Relaxed structures: I41/a BaWO4(101) on P-3m1 SrMg2As2(10-11)

3 cells of BaWO4(101) on 3 of SrMg2As2(10-11), with [13-1] along [1-10-1]; the film is strained by −1.2% and −4.0% in the plane and +2.9% along its normal. The learned potential PET-MAD placed the film on the substrate, for up to three pairs of terminations. DFT then relaxed up to 6 Å on each side of the interface, with the rest of the substrate held and the rest of the film rigid, and the same atoms of each slab alone.

The interface (36 As, 24 Ba, 36 Mg, 96 O, 18 Sr and 24 W atoms), relaxed in r2SCAN+rVV10:
234
Lattice="-6.603 -8.3142 0 6.603 -8.3142 0 0 0 53.76" pbc="T T F"
Mg -2.203 -12.337 6.898
Mg 2.199 -12.337 6.898
Mg -0.002 -4.022 6.898
As -4.403 -11.034 7.31
As -0.001 -11.034 7.31
As 4.401 -11.034 7.31
Sr -2.203 -8.696 7.577
Sr 2.199 -8.696 7.577
Sr -0.002 -0.382 7.577
As -4.404 -6.454 7.81
As -0.002 -6.454 7.81
As 4.4 -6.454 7.81
Mg -0.001 -13.527 8.648
Mg -2.202 -5.213 8.648
Mg 2.2 -5.213 8.648
Mg -4.402 -10.618 9.956
Mg -0.001 -10.618 9.956
Mg 4.401 -10.618 9.956
As -2.203 -9.298 10.704
As 2.199 -9.298 10.704
As -0.002 -0.984 10.704
Sr -4.404 -6.987 10.977
Sr -0.002 -6.987 10.977
Sr 4.4 -6.987 10.977
As -0.001 -13.004 11.246
As -2.202 -4.689 11.246
As 2.2 -4.689 11.246
Mg -2.201 -11.701 11.967
Mg 2.201 -11.701 11.967
Mg 0 -3.387 11.967
Mg -2.201 -8.849 13.355
Mg 2.201 -8.849 13.355
Mg 0 -0.535 13.355
As -4.402 -7.549 14.115
As 0 -7.549 14.115
As 4.402 -7.549 14.115
Sr 0 -13.558 14.355
Sr -2.201 -5.244 14.355
Sr 2.201 -5.244 14.355
As -2.201 -11.253 14.596
As 2.201 -11.253 14.596
As 0 -2.938 14.596
Mg -4.402 -9.953 15.355
Mg 0 -9.953 15.355
Mg 4.402 -9.953 15.355
Mg -4.402 -7.101 16.743
Mg 0 -7.101 16.743
Mg 4.402 -7.101 16.743
As 0 -14.116 17.503
As -2.201 -5.801 17.503
As 2.201 -5.801 17.503
Sr -2.201 -11.81 17.743
Sr 2.201 -11.81 17.743
Sr 0 -3.496 17.743
As -4.402 -9.505 17.983
As 0 -9.505 17.983
As 4.402 -9.505 17.983
Mg 0 -16.52 18.743
Mg -2.201 -8.205 18.743
Mg 2.201 -8.205 18.743
Mg 0 -13.667 20.131
Mg -2.201 -5.353 20.131
Mg 2.201 -5.353 20.131
As 2.198 -12.356 20.892
As -2.201 -12.348 20.929
As 0.011 -4.091 20.87
Sr 4.45 -10.08 21.131
Sr -4.428 -10.056 21.17
Sr -0.012 -10.07 21.176
As -0.02 -16.007 21.405
As -2.183 -7.793 21.38
As 2.196 -7.786 21.354
Mg -4.318 -6.481 22.073
Mg 4.304 -6.439 22.103
Mg -0.003 -6.511 22.192
Mg 2.376 -11.779 23.525
Mg 0.103 -3.697 23.493
Mg -2.474 -11.826 23.615
Mg -0.018 -13.215 23.751
As 4.56 -10.654 24.295
As 0.027 -10.642 24.302
As -4.552 -10.587 24.386
Sr 2.386 -8.382 24.45
Sr 6.559 -8.286 24.523
As -4.418 -6.001 24.628
Sr -2.359 -8.475 24.693
As 4.407 -5.929 24.719
As 0.06 -6.093 24.843
Mg -2.193 -4.776 25.341
Mg 2.314 -4.938 26.077
O 2.852 -8.579 26.969
O 5.702 -7.96 26.975
Ba 0.249 -13.62 27.248
O -2.085 -9.604 27.188
Ba 0.057 -2.612 27.209
O -2.025 -4.492 27.294
Ba 0.279 -8.363 27.407
O 2.553 -3.485 27.582
O 1.719 -5.981 27.84
W 4.293 -8.37 28.003
O -4.096 -6.312 28.111
O -4.819 -9.095 28.206
O 1.774 -11.575 28.281
W -2.707 -10.828 28.323
O -1.421 -12.034 28.547
W -2.586 -5.565 28.615
O 4.758 -9.927 28.711
O -1.379 -6.863 28.802
O 3.914 -7.247 29.337
O 0.174 -15.311 29.48
W 1.438 -5.415 29.523
O 0.13 -4.211 29.45
O 0.147 -9.69 29.628
W -5.151 -8.215 29.717
W 1.338 -10.995 29.882
O -2.953 -10.154 29.965
O -2.805 -4.678 30.15
O 2.798 -4.643 30.378
O 0.939 -6.802 30.526
O -3.786 -7.463 30.616
O 2.723 -10.26 30.729
O 0.689 -12.358 30.844
O 0.759 -1.137 30.804
Ba -1.417 -13.83 31.031
Ba -1.367 -2.68 31.143
Ba -1.368 -8.21 31.166
Ba -4.152 -10.95 32.359
Ba 2.451 -8.179 32.359
Ba -4.152 -5.408 32.359
O 0.381 -15.324 32.614
O 0.381 -9.781 32.614
O 0.381 -4.238 32.614
O -1.716 -11.661 32.94
O 4.887 -8.889 32.94
O -1.716 -6.118 32.94
O -2.681 -8.92 33.412
O 3.922 -6.148 33.412
O -2.681 -3.377 33.412
W -0.285 -10.984 33.745
W 6.318 -8.212 33.745
W -0.285 -5.441 33.745
O 0.833 -12.344 33.992
O 0.833 -6.801 33.992
O 0.833 -1.258 33.992
O 2.456 -9.599 34.76
O -4.147 -6.828 34.76
O 2.456 -4.056 34.76
W 3.577 -10.957 35.006
W -3.026 -8.185 35.006
W 3.577 -5.414 35.006
O -0.629 -15.789 35.338
O -0.629 -10.246 35.338
O -0.629 -4.703 35.338
O -1.597 -13.051 35.814
O 5.006 -10.279 35.814
O -1.597 -7.508 35.814
O 2.915 -12.165 36.133
O -3.688 -9.394 36.133
O 2.915 -6.622 36.133
Ba 0.839 -13.761 36.393
Ba 0.839 -8.218 36.393
Ba 0.839 -2.675 36.393
Ba -1.956 -10.95 37.628
Ba 4.646 -8.179 37.628
Ba -1.956 -5.408 37.628
O 2.577 -9.781 37.884
O -4.026 -7.01 37.884
O 2.577 -4.238 37.884
O 0.48 -11.661 38.209
O -6.123 -8.889 38.209
O 0.48 -6.118 38.209
O -0.485 -14.462 38.681
O -0.485 -8.92 38.681
O -0.485 -3.377 38.681
W 1.911 -10.984 39.014
W -4.692 -8.212 39.014
W 1.911 -5.441 39.014
O 3.028 -12.344 39.261
O -3.575 -9.572 39.261
O 3.028 -6.801 39.261
O -1.951 -12.37 40.03
O 4.652 -9.599 40.03
O -1.951 -6.828 40.03
W -0.831 -13.728 40.276
W -0.831 -8.185 40.276
W -0.831 -2.643 40.276
O 1.567 -10.246 40.607
O -5.037 -7.474 40.607
O 1.567 -4.703 40.607
O 0.599 -13.051 41.083
O 0.599 -7.508 41.083
O 0.599 -1.965 41.083
O -1.492 -9.394 41.403
O 5.111 -6.622 41.403
O -1.492 -3.851 41.403
Ba -3.568 -10.989 41.662
Ba 3.035 -8.218 41.662
Ba -3.568 -5.446 41.662
Ba 0.297 -10.94 42.907
Ba -6.306 -8.169 42.907
Ba 0.297 -5.398 42.907
O -1.872 -12.457 43.185
O 4.731 -9.685 43.185
O -1.872 -6.914 43.185
O 2.732 -11.73 43.548
O -3.871 -8.958 43.548
O 2.732 -6.187 43.548
O 1.784 -8.977 44.06
O -4.819 -6.205 44.06
O 1.784 -3.434 44.06
W 4.147 -10.947 44.303
W -2.455 -8.175 44.303
W 4.147 -5.404 44.303
O -1.223 -14.998 44.525
O -1.223 -9.455 44.525
O -1.223 -3.912 44.525
O 0.282 -12.328 45.306
O 0.282 -6.785 45.306
O 0.282 -1.242 45.306
W 1.437 -13.671 45.604
W 1.437 -8.128 45.604
W 1.437 -2.585 45.604
O -2.725 -12.985 45.889
O 3.878 -10.214 45.889
O -2.725 -7.442 45.889
O 2.892 -12.972 46.332
O -3.711 -10.2 46.332
O 2.892 -7.429 46.332
Ba -1.302 -10.875 46.727
Ba 5.301 -8.103 46.727
Ba -1.302 -5.332 46.727
O 0.693 -14.731 46.812
O 0.693 -9.188 46.812
O 0.693 -3.645 46.812

The strained slab of I41/a BaWO4(101) alone (24 Ba, 96 O and 24 W atoms), relaxed in r2SCAN+rVV10:
144
Lattice="-6.603 -8.3142 0 6.603 -8.3142 0 0 0 33.6" pbc="T T F"
O -1.793 -10.053 7.002
O 4.81 -7.282 7.002
O -1.793 -4.511 7.002
Ba 0.186 -13.885 7.12
Ba 0.186 -8.342 7.12
Ba 0.186 -2.799 7.121
O 2.594 -9.016 7.498
O -4.009 -6.244 7.498
O 2.595 -3.473 7.497
O 1.609 -11.771 7.927
O -4.994 -8.999 7.926
O 1.609 -6.228 7.927
W -2.547 -11.097 8.221
W 4.056 -8.326 8.222
W -2.547 -5.554 8.222
O -1.404 -12.446 8.53
O 5.199 -9.675 8.53
O -1.404 -6.904 8.53
O 0.106 -15.308 9.304
O 0.106 -9.765 9.304
O 0.107 -4.223 9.304
W 1.344 -11.043 9.517
W -5.259 -8.272 9.516
W 1.344 -5.501 9.517
O -2.898 -10.233 9.753
O 3.705 -7.462 9.754
O -2.898 -4.69 9.754
O 2.765 -10.257 10.261
O -3.838 -7.485 10.261
O 2.765 -4.714 10.262
O 0.759 -12.308 10.63
O 0.759 -6.766 10.631
O 0.759 -1.223 10.63
Ba -1.409 -13.822 10.921
Ba -1.409 -8.279 10.922
Ba -1.409 -2.736 10.921
Ba -4.15 -11.002 12.151
Ba 2.453 -8.23 12.151
Ba -4.15 -5.459 12.151
O 0.383 -15.375 12.406
O 0.383 -9.832 12.406
O 0.383 -4.289 12.406
O -1.714 -11.712 12.732
O 4.889 -8.941 12.732
O -1.714 -6.169 12.732
O -2.679 -8.971 13.204
O 3.924 -6.199 13.204
O -2.679 -3.428 13.204
W -0.283 -11.035 13.537
W 6.32 -8.264 13.537
W -0.283 -5.492 13.537
O 0.835 -12.395 13.784
O 0.835 -6.852 13.784
O 0.835 -1.309 13.784
O 2.458 -9.65 14.552
O -4.145 -6.879 14.552
O 2.458 -4.107 14.552
W 3.579 -11.008 14.798
W -3.024 -8.237 14.798
W 3.579 -5.465 14.798
O -0.627 -10.297 15.13
O 5.976 -7.526 15.13
O -0.627 -4.754 15.13
O -1.595 -13.102 15.606
O -1.595 -7.559 15.606
O -1.595 -2.017 15.606
O 2.917 -12.216 15.925
O -3.686 -9.445 15.925
O 2.917 -6.674 15.925
Ba 0.841 -13.812 16.185
Ba 0.841 -8.269 16.185
Ba 0.841 -2.726 16.185
Ba -1.954 -11.002 17.42
Ba 4.648 -8.23 17.42
Ba -1.954 -5.459 17.42
O 2.579 -9.832 17.676
O -4.024 -7.061 17.676
O 2.579 -4.289 17.676
O 0.482 -11.712 18.001
O 0.482 -6.169 18.001
O 0.482 -0.627 18.001
O -0.483 -14.514 18.473
O -0.483 -8.971 18.473
O -0.483 -3.428 18.473
W 1.913 -11.035 18.806
W -4.69 -8.264 18.806
W 1.913 -5.492 18.806
O 3.03 -12.395 19.053
O -3.573 -9.623 19.053
O 3.03 -6.852 19.053
O -1.949 -12.422 19.822
O 4.654 -9.65 19.822
O -1.949 -6.879 19.822
W -0.829 -13.78 20.068
W -0.829 -8.237 20.068
W -0.829 -2.694 20.068
O 1.569 -10.297 20.399
O -5.035 -7.526 20.399
O 1.568 -4.754 20.399
O 0.601 -13.102 20.875
O 0.601 -7.559 20.875
O 0.601 -2.017 20.875
O -1.49 -9.445 21.195
O 5.113 -6.674 21.195
O -1.49 -3.902 21.195
Ba -3.566 -11.04 21.454
Ba 3.037 -8.269 21.454
Ba -3.566 -5.498 21.454
Ba 0.299 -10.992 22.699
Ba -6.304 -8.22 22.699
Ba 0.299 -5.449 22.699
O -1.87 -12.508 22.977
O 4.733 -9.737 22.977
O -1.87 -6.965 22.977
O 2.734 -11.781 23.34
O -3.869 -9.01 23.34
O 2.734 -6.238 23.34
O 1.786 -9.028 23.852
O -4.817 -6.257 23.852
O 1.786 -3.485 23.852
W 4.149 -10.998 24.096
W -2.454 -8.227 24.096
W 4.149 -5.455 24.096
O -1.221 -15.049 24.317
O -1.221 -9.507 24.317
O -1.221 -3.964 24.317
O 0.284 -12.379 25.098
O 0.284 -6.836 25.098
O 0.284 -1.293 25.098
W 1.439 -13.722 25.396
W 1.439 -8.18 25.396
W 1.439 -2.637 25.396
O -2.723 -13.036 25.681
O 3.88 -10.265 25.681
O -2.723 -7.494 25.681
O -3.709 -10.252 26.124
O 2.894 -7.48 26.124
O -3.709 -4.709 26.124
Ba -1.3 -10.926 26.519
Ba 5.303 -8.155 26.519
Ba -1.3 -5.383 26.519
O 0.695 -14.782 26.604
O 0.695 -9.239 26.604
O 0.695 -3.696 26.604
